Relaxed point defects in Ag2PO3F (C2/c)

Each is one defect in a periodic cell, named by the atoms that it adds and removes. Nearby atoms may have rearranged, and its site needn't be the most stable one. Unless it was free, the lattice is the bulk crystal's, which may come from another functional.

Sr in place of one Ag atom (Ag31F16O48P16Sr, charge +1), loosely relaxed in r2SCAN:
112
Lattice="-9.3412 -5.4466 -0.4338 -9.3412 5.4466 -0.4338 -0.6446 0 -14.8084" pbc="T T T"
F -16.161 -0.405 -15.159
F -11.309 2.384 -14.967
F -11.469 -3.073 -14.928
F -6.548 -0.489 -14.865
P -16.492 0.422 -13.856
O -8.506 -4.387 -13.663
O -8.319 0.749 -13.704
O -15.323 1.362 -13.672
O -12.998 3.459 -13.558
P -11.733 -2.448 -13.496
O -13.178 -1.989 -13.543
P -6.917 0.212 -13.497
P -11.582 2.904 -13.494
O -10.73 -1.317 -13.376
O -5.856 1.292 -13.311
O -10.505 3.95 -13.259
Ag -13.406 0.294 -12.77
Ag -8.263 2.835 -12.818
Ag -8.68 -2.193 -12.713
O -16.61 -0.627 -12.745
O -11.461 1.678 -12.609
O -11.476 -3.599 -12.532
O -6.819 -0.881 -12.446
Ag -4.018 0.266 -12.361
Ag -14.587 -2.523 -11.751
Sr -9.823 -5.256 -11.544
Ag -9.824 0.257 -11.542
Ag -5.06 -2.524 -11.334
Ag -15.629 0.266 -10.725
O -8.171 -3.6 -10.551
O -12.826 -0.879 -10.641
O -8.184 1.679 -10.479
Ag -10.966 -2.193 -10.372
O -3.035 -0.625 -10.342
Ag -6.241 0.294 -10.317
Ag -11.385 2.836 -10.27
O -13.789 1.293 -9.777
O -9.142 3.95 -9.829
O -8.917 -1.315 -9.709
P -7.915 -2.448 -9.588
P -12.728 0.214 -9.59
P -8.065 2.905 -9.592
O -6.47 -1.989 -9.542
O -6.649 3.459 -9.527
O -11.141 -4.387 -9.421
O -11.327 0.751 -9.383
O -4.323 1.364 -9.416
P -3.155 0.423 -9.231
F -8.179 -3.07 -8.155
F -13.097 -0.487 -8.222
F -8.34 2.383 -8.121
F -3.489 -0.404 -7.928
F -15.837 0.31 -7.883
Ag -9.651 0 -7.801
Ag -9.669 5.408 -7.797
Ag -5.085 -2.761 -7.564
Ag -5.159 2.66 -7.595
F -11.132 -2.234 -7.545
F -6.487 0.319 -7.484
F -11.115 3.113 -7.549
O -17.544 -0.8 -6.529
P -16.116 -0.287 -6.432
O -12.831 -3.552 -6.34
O -15.069 -1.373 -6.257
O -12.837 1.894 -6.279
P -11.443 -2.968 -6.167
O -8.153 -0.818 -6.094
P -11.432 2.448 -6.134
O -10.341 -4.005 -6.028
P -6.74 -0.271 -6.019
O -10.356 1.39 -5.968
O -5.657 -1.325 -5.852
O -15.937 0.882 -5.483
Ag -13.098 -0.281 -5.353
Ag -8.395 -3.025 -5.179
Ag -8.39 2.417 -5.193
O -11.32 3.601 -5.151
O -11.367 -1.856 -5.131
O -6.574 0.91 -5.084
Ag -3.719 -0.271 -4.936
Ag -14.17 2.538 -4.336
Ag -9.502 -0.24 -4.139
Ag -9.503 5.266 -4.14
Ag -4.836 2.538 -3.945
Ag -15.287 -0.272 -3.341
O -12.43 0.907 -3.197
Ag -10.61 -3.027 -3.097
O -7.638 -1.855 -3.146
Ag -10.616 2.416 -3.086
O -7.686 3.6 -3.128
Ag -5.907 -0.281 -2.924
O -3.069 0.882 -2.794
O -13.348 -1.325 -2.424
P -12.264 -0.272 -2.259
O -8.649 1.389 -2.312
O -8.664 -4.003 -2.246
O -10.852 -0.82 -2.184
P -7.561 -2.967 -2.11
P -7.573 2.447 -2.146
O -3.934 -1.374 -2.022
O -6.168 1.894 -2.001
O -6.173 -3.553 -1.939
O -1.459 -0.8 -1.752
P -2.888 -0.289 -1.847
F -12.517 0.321 -0.795
Ag -13.92 -2.762 -0.714
F -7.868 -2.233 -0.731
Ag -13.845 2.66 -0.683
F -7.89 3.112 -0.731
Ag -9.352 -0.001 -0.477
Ag -9.335 5.407 -0.48
F -3.165 0.308 -0.395

One F vacancy (Ag32F15O48P16, charge +1), loosely relaxed in r2SCAN:
111
Lattice="-9.3412 -5.4466 -0.4338 -9.3412 5.4466 -0.4338 -0.6446 0 -14.8084" pbc="T T T"
Ag -14.678 -2.641 -15.452
F -16.377 -0.118 -15.149
F -11.37 -3.08 -14.976
F -11.346 2.354 -15.018
F -6.806 -0.291 -14.823
O -13.046 -1.858 -13.66
P -16.388 0.444 -13.669
P -11.648 -2.437 -13.557
O -15.239 1.439 -13.624
P -11.659 3.073 -13.644
O -8.494 0.892 -13.492
O -10.557 4.113 -13.495
O -3.712 -1.801 -13.367
O -10.54 -1.405 -13.38
P -7.075 0.372 -13.414
O -5.996 1.431 -13.263
O -8.423 -4.368 -13.084
O -16.187 -0.78 -12.792
Ag -13.26 0.309 -12.817
O -11.548 -3.602 -12.581
O -11.579 1.962 -12.604
Ag -8.593 3.096 -12.587
O -6.897 -0.769 -12.41
Ag -4.001 0.349 -12.43
Ag -8.572 -2.256 -12.311
Ag -14.451 -2.52 -11.771
Ag -9.918 0.306 -11.602
Ag -9.867 -5.346 -11.491
Ag -4.984 -2.576 -11.401
Ag -15.509 0.177 -10.656
O -12.751 -0.903 -10.622
Ag -11.022 -2.501 -10.504
O -8.106 1.737 -10.481
Ag -10.973 3.01 -10.466
Ag -6.191 0.366 -10.371
O -3.45 -0.929 -10.244
O -8.172 -3.958 -9.759
P -7.946 -2.483 -9.777
O -13.616 1.352 -9.849
P -12.575 0.254 -9.657
O -9.01 3.967 -9.658
O -6.55 -1.97 -9.635
O -11.144 0.755 -9.565
O -9.075 -1.522 -9.52
P -7.949 2.891 -9.502
O -4.31 1.318 -9.423
O -6.529 3.42 -9.409
P -3.273 0.218 -9.262
O -1.849 0.725 -9.165
F -12.89 -0.34 -8.225
F -8.229 2.259 -8.075
Ag -14.274 2.675 -8.082
Ag -9.557 -5.362 -7.896
F -3.57 -0.409 -7.836
Ag -9.759 -0.038 -7.77
F -15.846 0.447 -7.832
F -11.206 -2.409 -7.669
Ag -5.029 2.687 -7.602
F -11.08 3.051 -7.578
F -6.44 0.284 -7.508
O -17.507 -0.83 -6.557
O -8.142 -1.068 -6.367
P -16.109 -0.26 -6.419
O -12.863 -3.529 -6.252
O -15.008 -1.298 -6.293
O -12.798 1.904 -6.252
P -11.44 -2.996 -6.205
O -10.367 -4.063 -6.065
P -6.785 -0.436 -6.131
P -11.385 2.444 -6.141
O -10.32 1.371 -5.954
O -5.65 -1.432 -5.937
O -15.995 0.866 -5.407
O -11.255 -1.812 -5.273
Ag -13.087 -0.302 -5.339
Ag -8.304 2.428 -5.199
O -11.25 3.616 -5.187
Ag -8.447 -3.063 -5.113
O -6.773 0.667 -5.088
Ag -3.752 -0.335 -4.981
Ag -14.182 2.511 -4.372
Ag -9.52 -0.211 -4.164
Ag -9.55 5.243 -4.141
Ag -4.835 2.503 -3.935
Ag -15.307 -0.283 -3.32
O -12.403 0.875 -3.266
Ag -10.656 -3.013 -3.088
Ag -10.62 2.424 -3.086
O -7.778 3.643 -3.074
O -7.846 -1.83 -3.031
Ag -5.986 -0.313 -3.001
O -3.03 0.872 -2.924
O -13.393 -1.286 -2.383
P -12.279 -0.255 -2.261
O -8.655 1.396 -2.257
O -8.677 -4.074 -2.18
O -10.885 -0.842 -2.157
P -7.621 -2.985 -2.066
O -6.163 1.926 -2.104
P -7.583 2.466 -2.133
O -6.19 -3.488 -2.031
O -4.075 -1.267 -2.045
P -2.956 -0.247 -1.896
O -1.574 -0.842 -1.736
Ag -18.66 -0.005 -0.898
F -12.534 0.428 -0.845
F -7.788 3.079 -0.678
F -7.85 -2.367 -0.618
Ag -9.308 -0.033 -0.477
F -3.253 0.47 -0.505
Ag -4.65 -2.682 -0.269

One F vacancy (Ag32F15O48P16, charge -1), loosely relaxed in r2SCAN:
111
Lattice="-9.3412 -5.4466 -0.4338 -9.3412 5.4466 -0.4338 -0.6446 0 -14.8084" pbc="T T T"
F -16.036 -0.427 -15.27
Ag -10.007 -5.43 -15.231
Ag -10.016 0.049 -15.188
F -11.553 -3.077 -15.126
Ag -5.359 -2.662 -14.956
F -11.425 2.372 -14.968
F -6.876 -0.226 -14.911
O -17.767 0.782 -14.016
P -16.366 0.237 -13.852
P -11.773 -2.479 -13.662
O -13.173 -1.898 -13.703
O -15.283 1.29 -13.683
O -13.144 3.512 -13.639
O -10.67 -1.446 -13.516
P -11.72 3.005 -13.53
P -7.064 0.275 -13.405
O -8.494 0.792 -13.367
O -10.667 4.093 -13.387
O -6.004 1.347 -13.232
O -16.247 -0.906 -12.86
Ag -13.349 0.326 -12.767
O -11.622 -3.668 -12.735
Ag -8.791 -2.425 -12.58
O -6.831 -0.965 -12.571
O -11.539 1.854 -12.559
Ag -8.712 3.033 -12.536
Ag -4.084 0.258 -12.3
Ag -14.482 -2.563 -11.738
Ag -9.756 -5.199 -11.481
Ag -9.607 0.062 -11.346
Ag -5.27 -2.51 -11.237
O -7.961 -3.51 -10.754
O -12.676 -0.878 -10.717
Ag -15.658 0.336 -10.712
Ag -10.975 -2.495 -10.557
Ag -10.893 3.058 -10.455
O -7.947 1.883 -10.441
O -3.463 -0.979 -10.2
Ag -6.54 0.015 -10.181
O -13.622 1.331 -9.898
O -15.798 -1.835 -9.767
P -12.553 0.271 -9.729
O -8.939 4.099 -9.663
O -9.071 -1.543 -9.585
O -11.146 0.816 -9.579
O -4.47 1.24 -9.491
P -7.865 3.053 -9.47
P -8.041 -2.716 -9.394
P -3.345 0.23 -9.286
O -1.954 0.815 -9.216
O -6.636 -2.079 -9.149
F -12.868 -0.392 -8.312
F -8.177 2.401 -8.05
Ag -8.923 -4.329 -7.953
Ag -9.624 -0.064 -7.87
F -3.614 -0.346 -7.825
F -15.58 0.351 -7.774
Ag -5.018 -2.722 -7.604
F -11.225 -2.389 -7.59
Ag -4.988 2.697 -7.648
F -11.114 3.141 -7.609
F -6.461 0.371 -7.343
O -17.449 -0.718 -6.587
P -16.015 -0.271 -6.377
O -12.816 1.903 -6.338
P -11.483 -3.056 -6.175
O -15.005 -1.384 -6.162
P -11.402 2.451 -6.221
O -10.443 -4.158 -6.069
O -8.171 -0.834 -6.059
O -10.328 1.384 -6.074
P -6.77 -0.259 -5.921
O -3.574 1.896 -5.82
O -5.688 -1.304 -5.716
Ag -12.994 -0.293 -5.41
O -15.879 0.88 -5.39
Ag -8.312 -3.06 -5.346
O -11.283 -1.921 -5.184
Ag -8.41 2.521 -5.215
O -11.279 3.566 -5.191
O -6.693 0.909 -4.956
Ag -3.699 -0.322 -4.93
Ag -14.143 2.529 -4.331
Ag -9.549 5.271 -4.22
Ag -9.483 -0.159 -4.131
Ag -4.868 2.545 -3.894
Ag -15.305 -0.305 -3.267
O -12.411 0.889 -3.295
Ag -10.592 -3.036 -3.137
O -7.714 -1.87 -3.136
Ag -10.626 2.428 -3.096
O -7.794 3.629 -3.04
Ag -5.962 -0.285 -2.87
O -3.103 0.89 -2.795
O -13.317 -1.335 -2.468
O -8.669 -4.066 -2.292
P -12.248 -0.267 -2.32
O -10.831 -0.798 -2.24
O -8.682 1.388 -2.221
P -7.6 -2.998 -2.126
P -7.622 2.467 -2.077
O -6.193 -3.538 -1.961
O -3.996 -1.359 -2.014
O -6.201 1.944 -1.998
O -1.508 -0.807 -1.78
P -2.931 -0.284 -1.849
F -12.516 0.374 -0.893
F -7.927 -2.325 -0.722
F -7.893 3.084 -0.637
F -3.211 0.306 -0.402
Ag -4.666 2.713 -0.222

One O vacancy (Ag32F16O47P16, charge +1, atomic moments summing to 0.9 μB), loosely relaxed in r2SCAN:
111
Lattice="-9.3412 -5.4466 -0.4338 -9.3412 5.4466 -0.4338 -0.6446 0 -14.8084" pbc="T T T"
Ag -9.964 -0.06 -15.214
F -16.156 -0.38 -15.114
F -11.456 -3.102 -15.009
F -11.298 2.303 -14.955
F -6.845 -0.237 -14.895
P -16.374 0.387 -13.747
O -15.244 1.4 -13.682
O -13.03 3.544 -13.729
O -13.024 -1.872 -13.584
P -11.623 3.011 -13.575
P -11.643 -2.513 -13.549
O -8.432 -4.475 -13.42
O -10.487 -1.539 -13.371
P -7.066 0.326 -13.429
O -8.503 0.814 -13.413
O -10.544 4.077 -13.435
O -6.019 1.425 -13.28
Ag -13.194 0.319 -12.821
O -16.261 -0.696 -12.677
O -11.577 -3.719 -12.626
Ag -8.582 3.048 -12.554
O -6.805 -0.858 -12.512
O -11.505 1.9 -12.538
Ag -4.059 0.263 -12.435
Ag -8.636 -2.491 -12.172
Ag -14.387 -2.572 -11.736
Ag -9.851 -5.256 -11.575
Ag -9.811 0.201 -11.458
Ag -5.119 -2.587 -11.413
Ag -15.355 0.212 -10.773
O -12.602 -0.833 -10.564
Ag -10.994 -2.492 -10.461
O -8.041 1.849 -10.461
Ag -6.249 0.306 -10.367
Ag -10.9 3.05 -10.447
O -3.427 -0.949 -10.23
P -8.052 -2.253 -9.887
O -13.64 1.335 -9.776
O -8.929 4.099 -9.668
O -6.583 -1.995 -9.594
P -12.534 0.305 -9.562
O -4.307 1.321 -9.482
P -7.887 3.008 -9.487
O -9.046 -1.182 -9.412
O -11.149 0.898 -9.387
O -6.459 3.507 -9.368
P -3.262 0.231 -9.295
O -1.834 0.749 -9.197
F -8.363 -3.564 -9.012
F -12.877 -0.354 -8.163
F -8.216 2.379 -8.065
F -3.562 -0.345 -7.845
F -15.876 0.429 -7.818
Ag -9.727 5.395 -7.778
Ag -5.083 -2.698 -7.673
Ag -9.727 0.045 -7.701
F -11.149 -2.392 -7.648
Ag -5.008 2.718 -7.61
F -11.113 3.126 -7.564
F -6.473 0.362 -7.478
O -17.533 -0.809 -6.491
P -16.13 -0.236 -6.39
O -12.877 -3.467 -6.277
O -15.034 -1.279 -6.25
O -8.179 -0.963 -6.292
O -12.852 1.93 -6.3
P -11.444 -2.965 -6.191
P -11.446 2.47 -6.154
P -6.804 -0.343 -6.09
O -10.413 -4.066 -6.012
O -10.37 1.398 -5.985
O -5.68 -1.352 -5.91
O -16.005 0.913 -5.405
O -11.259 -1.783 -5.259
Ag -13.113 -0.278 -5.325
Ag -8.468 -3.042 -5.156
O -11.314 3.608 -5.159
O -6.765 0.767 -5.059
Ag -8.377 2.462 -5.15
Ag -3.779 -0.284 -4.955
Ag -14.207 2.489 -4.367
Ag -9.492 -0.2 -4.111
Ag -9.551 5.257 -4.095
Ag -4.886 2.514 -3.963
Ag -15.317 -0.312 -3.298
O -12.39 0.857 -3.266
Ag -10.683 -3.018 -3.087
O -7.787 -1.87 -3.09
Ag -10.628 2.42 -3.058
Ag -5.984 -0.327 -2.955
O -7.798 3.636 -3.019
O -3.045 0.837 -2.89
O -13.366 -1.316 -2.391
P -12.263 -0.274 -2.26
O -8.702 -4.072 -2.206
O -8.656 1.361 -2.242
P -7.622 -3.005 -2.088
O -10.862 -0.846 -2.145
O -6.166 1.912 -2.109
P -7.592 2.438 -2.107
O -6.206 -3.545 -2
O -4.047 -1.33 -2.04
P -2.953 -0.287 -1.869
O -1.559 -0.852 -1.693
Ag -18.641 -0.016 -0.875
F -12.535 0.408 -0.847
Ag -13.988 -2.697 -0.658
F -7.879 -2.34 -0.67
F -7.787 3.008 -0.637
F -3.287 0.405 -0.475
Ag -4.659 -2.678 -0.248

One Ag vacancy (Ag31F16O48P16, charge -1), loosely relaxed in r2SCAN:
111
Lattice="-9.3412 -5.4466 -0.4338 -9.3412 5.4466 -0.4338 -0.6446 0 -14.8084" pbc="T T T"
F -16.261 -0.255 -15.287
F -11.399 -3.145 -14.996
F -11.388 2.414 -14.949
F -6.777 -0.41 -14.767
O -13.161 -1.926 -13.789
P -16.431 0.308 -13.813
O -15.3 1.328 -13.684
P -11.747 -2.46 -13.624
O -13.159 3.455 -13.62
O -8.456 0.828 -13.475
P -11.737 2.929 -13.491
O -10.692 -1.377 -13.447
P -7.056 0.259 -13.351
O -8.473 -4.55 -13.323
O -5.954 1.293 -13.197
O -10.714 3.982 -13.17
O -16.224 -0.905 -12.912
Ag -13.431 0.214 -12.793
O -11.658 -3.557 -12.574
Ag -8.732 -2.391 -12.571
O -11.639 1.688 -12.617
Ag -8.673 3.039 -12.592
O -6.945 -0.887 -12.357
Ag -3.963 0.23 -12.352
Ag -14.501 -2.571 -11.796
Ag -9.907 -5.238 -11.582
Ag -9.859 0.205 -11.555
Ag -5.197 -2.603 -11.313
Ag -15.679 0.253 -10.766
O -12.779 -0.939 -10.639
Ag -10.926 -2.426 -10.519
Ag -10.959 2.987 -10.486
O -8.095 -3.641 -10.379
O -8.083 1.784 -10.434
Ag -6.248 0.275 -10.293
O -3.426 -0.937 -10.149
O -13.703 1.303 -9.868
P -12.632 0.239 -9.694
O -8.992 -1.391 -9.627
O -11.216 0.774 -9.595
O -8.991 4.02 -9.625
P -7.92 2.955 -9.482
P -7.927 -2.461 -9.447
O -6.509 -1.928 -9.369
O -4.321 1.321 -9.414
O -6.501 3.493 -9.418
P -3.253 0.256 -9.23
O -1.837 0.797 -9.166
F -12.919 -0.364 -8.248
F -8.206 -3.046 -7.991
F -8.168 2.339 -8.033
F -15.812 0.315 -7.908
F -3.514 -0.318 -7.767
Ag -9.664 -0.004 -7.836
Ag -9.663 5.444 -7.837
F -11.121 3.041 -7.684
Ag -4.993 -2.724 -7.62
F -11.159 -2.347 -7.644
Ag -4.991 2.722 -7.621
F -6.403 0.363 -7.424
O -17.487 -0.804 -6.51
P -16.072 -0.26 -6.445
O -12.824 -3.496 -6.253
O -15.003 -1.324 -6.262
O -12.818 1.925 -6.304
P -11.405 -2.959 -6.192
P -11.399 2.457 -6.228
O -8.107 -0.776 -6.081
O -10.334 -4.024 -6.049
P -6.692 -0.24 -5.979
O -10.335 1.387 -6.048
O -5.621 -1.303 -5.803
O -15.901 0.932 -5.525
Ag -13.077 -0.279 -5.38
O -11.231 3.638 -5.296
Ag -8.363 -2.988 -5.192
O -11.239 -1.785 -5.245
Ag -8.401 2.422 -5.155
O -6.547 0.938 -5.033
Ag -3.643 -0.255 -4.907
Ag -14.13 2.602 -4.363
Ag -9.463 -0.209 -4.117
Ag -9.42 5.235 -4.098
Ag -4.823 2.571 -3.876
Ag -15.365 -0.23 -3.321
O -12.385 0.885 -3.316
Ag -10.653 -3.037 -3.085
O -7.683 -1.682 -3.058
Ag -10.597 2.39 -3.107
O -7.668 3.558 -3.1
Ag -5.888 -0.211 -2.882
O -3.102 0.908 -2.758
O -8.611 -3.978 -2.514
O -13.372 -1.297 -2.479
O -10.85 4.551 -2.356
P -12.272 -0.261 -2.323
P -7.589 -2.925 -2.188
O -10.872 -0.828 -2.198
O -8.637 1.378 -2.23
O -6.168 -3.452 -2.056
P -7.583 2.461 -2.051
O -4.023 -1.327 -1.989
P -2.891 -0.307 -1.861
O -6.17 1.926 -1.882
F -12.554 0.405 -0.906
F -7.943 -2.417 -0.729
F -7.934 3.145 -0.679
Ag -9.341 0.001 -0.433
F -3.058 0.253 -0.385
Ag -4.67 -2.724 -0.216
Ag -4.671 2.722 -0.216

One interstitial F atom (Ag32F17O48P16, charge +1), loosely relaxed in r2SCAN:
113
Lattice="-9.3412 -5.4466 -0.4338 -9.3412 5.4466 -0.4338 -0.6446 0 -14.8084" pbc="T T T"
Ag -14.584 2.743 -15.434
F -16.02 -0.496 -15.17
F -11.465 -3.038 -15.114
F -6.821 -0.209 -15.003
F -11.343 2.345 -15.038
O -17.715 0.809 -13.964
P -16.315 0.25 -13.802
O -13.073 3.582 -13.817
P -11.712 -2.444 -13.66
O -13.139 -1.923 -13.712
O -15.213 1.294 -13.7
P -11.668 3.037 -13.645
O -10.656 -1.358 -13.513
P -7.085 0.291 -13.515
O -8.505 0.833 -13.538
O -10.596 4.107 -13.496
O -6.022 1.365 -13.296
Ag -13.276 0.296 -12.769
O -11.519 -3.615 -12.716
O -16.209 -0.831 -12.739
Ag -8.714 -2.437 -12.595
O -6.893 -0.934 -12.648
O -11.563 1.927 -12.616
Ag -8.686 3.056 -12.59
Ag -4.068 0.371 -12.443
Ag -14.474 -2.419 -11.76
Ag -9.776 -5.214 -11.571
Ag -9.796 0.226 -11.609
Ag -5.091 -2.515 -11.488
O -12.601 -0.836 -10.697
Ag -15.534 0.416 -10.702
O -8.004 -3.507 -10.494
Ag -10.864 -2.429 -10.535
Ag -6.311 0.486 -10.471
O -8.015 2.038 -10.525
Ag -10.986 3.131 -10.504
O -3.428 -0.762 -10.399
O -8.892 -1.24 -9.762
O -13.592 1.319 -9.786
O -11.192 -4.593 -9.684
O -15.882 -1.759 -9.706
O -6.363 -1.702 -9.728
P -12.473 0.299 -9.692
P -7.769 -2.269 -9.635
O -11.079 0.901 -9.625
O -9.033 4.17 -9.601
O -4.326 1.46 -9.503
P -7.944 3.122 -9.462
P -3.278 0.358 -9.381
F -12.657 -0.409 -8.281
Ag -14.456 -2.569 -8.152
F -7.851 -2.756 -8.149
F -8.258 2.375 -8.103
F -3.601 -0.328 -7.985
Ag -9.631 -0.041 -7.909
Ag -9.605 -5.286 -7.828
Ag -4.982 -2.642 -7.696
F -15.83 0.569 -7.664
F -11.187 -2.73 -7.606
F -11.209 3.111 -7.527
F -6.531 0.387 -7.429
F -8.907 -3.849 -6.265
P -11.778 -3.34 -6.271
O -14.857 -1.204 -6.298
P -16.046 -0.253 -6.334
O -12.878 1.798 -6.284
P -11.465 2.34 -6.17
O -8.243 -0.747 -6.086
O -10.376 1.273 -6.118
O -3.945 2.009 -6.074
O -8.025 4.484 -6.07
P -6.804 -0.241 -6.005
O -5.769 -1.35 -5.866
O -1.895 0.703 -5.676
Ag -12.837 -0.421 -5.397
O -11.422 -2.307 -5.205
O -15.968 0.764 -5.197
Ag -8.438 2.398 -5.15
O -11.317 3.391 -5.084
Ag -3.8 -0.496 -4.994
O -6.637 0.878 -4.996
Ag -8.094 -2.79 -4.76
Ag -9.633 5.226 -4.391
Ag -14.104 2.398 -4.255
Ag -9.62 -0.216 -4.245
Ag -4.895 2.553 -3.969
Ag -10.508 -3.161 -3.269
Ag -15.22 -0.372 -3.27
O -12.377 0.87 -3.248
Ag -10.544 2.418 -3.056
O -7.816 3.651 -3.029
O -7.479 -1.872 -2.906
Ag -5.838 -0.173 -2.932
O -3.132 0.874 -2.83
O -13.268 -1.366 -2.431
O -10.759 -0.864 -2.339
P -12.18 -0.314 -2.316
O -8.608 1.364 -2.232
O -15.486 1.776 -2.151
O -8.657 -3.971 -2.117
P -7.597 2.493 -2.077
O -3.982 -1.369 -2.012
O -6.15 2.024 -2.014
P -7.497 -3.022 -1.888
P -2.919 -0.28 -1.872
O -1.49 -0.785 -1.807
F -12.35 0.28 -0.855
F -7.874 3.084 -0.629
Ag -9.315 -5.43 -0.456
F -7.802 -2.301 -0.52
Ag -9.33 -0.014 -0.493
F -3.189 0.336 -0.429
Ag -4.609 2.683 -0.252

One interstitial F atom (Ag32F17O48P16, charge -1), loosely relaxed in r2SCAN:
113
Lattice="-9.3412 -5.4466 -0.4338 -9.3412 5.4466 -0.4338 -0.6446 0 -14.8084" pbc="T T T"
Ag -14.628 -2.68 -15.401
F -16.045 -0.388 -15.273
Ag -10.05 -0.049 -15.069
F -11.765 -3.784 -14.963
F -6.634 -0.408 -14.789
F -11.517 2.19 -14.789
O -10.391 -2.093 -13.914
O -3.822 -1.515 -13.865
O -17.744 0.746 -13.91
P -16.348 0.177 -13.807
P -11.667 -2.842 -13.669
O -12.979 -2.08 -13.706
P -11.959 3.25 -13.692
O -8.329 0.898 -13.598
O -15.258 1.214 -13.591
O -10.714 4.112 -13.516
P -6.966 0.292 -13.404
O -5.854 1.31 -13.199
O -16.247 -1.04 -12.902
F -11.056 0.241 -12.927
Ag -13.324 0.159 -12.739
Ag -8.847 2.961 -12.655
Ag -8.648 -2.4 -12.56
O -11.58 -3.816 -12.492
O -6.905 -0.845 -12.388
O -12.323 2.495 -12.426
Ag -4.091 0.165 -12.198
Ag -14.43 -2.494 -11.772
Ag -9.83 -5.303 -11.557
Ag -5.199 -2.495 -11.344
Ag -9.627 0.195 -11.33
Ag -15.64 0.31 -10.795
Ag -10.963 -2.366 -10.622
Ag -10.973 2.943 -10.6
O -8.073 -3.567 -10.455
O -12.783 -0.922 -10.484
O -8.051 1.808 -10.423
Ag -6.212 0.356 -10.259
O -3.38 -0.778 -10.115
O -13.761 1.306 -9.783
O -9.056 4.048 -9.744
O -8.998 -1.347 -9.612
P -12.669 0.273 -9.562
O -11.152 -4.528 -9.483
P -7.919 -2.406 -9.49
P -7.959 3.02 -9.516
O -6.506 -1.86 -9.42
O -11.285 0.862 -9.417
O -4.295 1.457 -9.352
O -6.563 3.595 -9.413
P -3.223 0.392 -9.168
F -8.171 -3.039 -8.054
F -12.99 -0.324 -8.111
F -8.263 2.463 -8.058
Ag -14.383 -2.64 -8.045
Ag -9.648 -5.4 -7.85
Ag -9.709 0.049 -7.798
F -15.808 0.409 -7.824
Ag -4.982 -2.658 -7.653
F -3.55 -0.238 -7.737
F -11.091 -2.246 -7.604
F -11.099 3.171 -7.619
F -6.584 0.4 -7.481
O -17.534 -0.748 -6.522
P -16.114 -0.227 -6.402
O -12.811 -3.403 -6.296
O -12.796 1.983 -6.313
P -11.392 -2.884 -6.179
O -15.06 -1.305 -6.227
P -11.388 2.536 -6.19
O -8.206 -0.757 -6.05
O -10.336 -3.965 -6.026
P -6.791 -0.212 -6.026
O -10.324 1.47 -6.009
O -5.713 -1.274 -5.905
Ag -13.087 -0.251 -5.383
O -15.961 0.919 -5.419
Ag -8.418 -2.989 -5.157
O -11.239 -1.737 -5.196
O -11.258 3.695 -5.221
Ag -3.776 -0.246 -5.089
O -6.599 0.962 -5.083
Ag -8.418 2.474 -5.137
Ag -14.126 2.473 -4.432
Ag -9.467 -0.17 -4.057
Ag -9.555 5.261 -4.138
Ag -4.787 2.499 -3.914
Ag -15.285 -0.371 -3.347
O -12.291 0.778 -3.291
Ag -10.578 -3.079 -3.058
O -7.62 -1.912 -3.136
O -2.914 0.8 -3.106
O -7.776 3.58 -3.064
Ag -5.995 -0.243 -2.952
Ag -10.677 2.448 -3.017
O -13.323 -1.407 -2.499
O -15.41 1.831 -2.47
O -8.568 -4.088 -2.255
O -4.006 -1.383 -2.342
P -12.223 -0.373 -2.301
O -8.688 1.354 -2.209
P -7.474 -3.041 -2.129
O -10.834 -0.954 -2.135
P -2.982 -0.302 -2.052
P -7.616 2.422 -2.085
O -6.192 1.906 -2.005
O -1.608 -0.824 -1.691
Ag -18.553 -0.043 -0.919
F -12.563 0.284 -0.901
F -3.579 0.445 -0.809
F -7.686 -2.362 -0.727
Ag -14.009 2.656 -0.733
F -7.874 3.085 -0.666
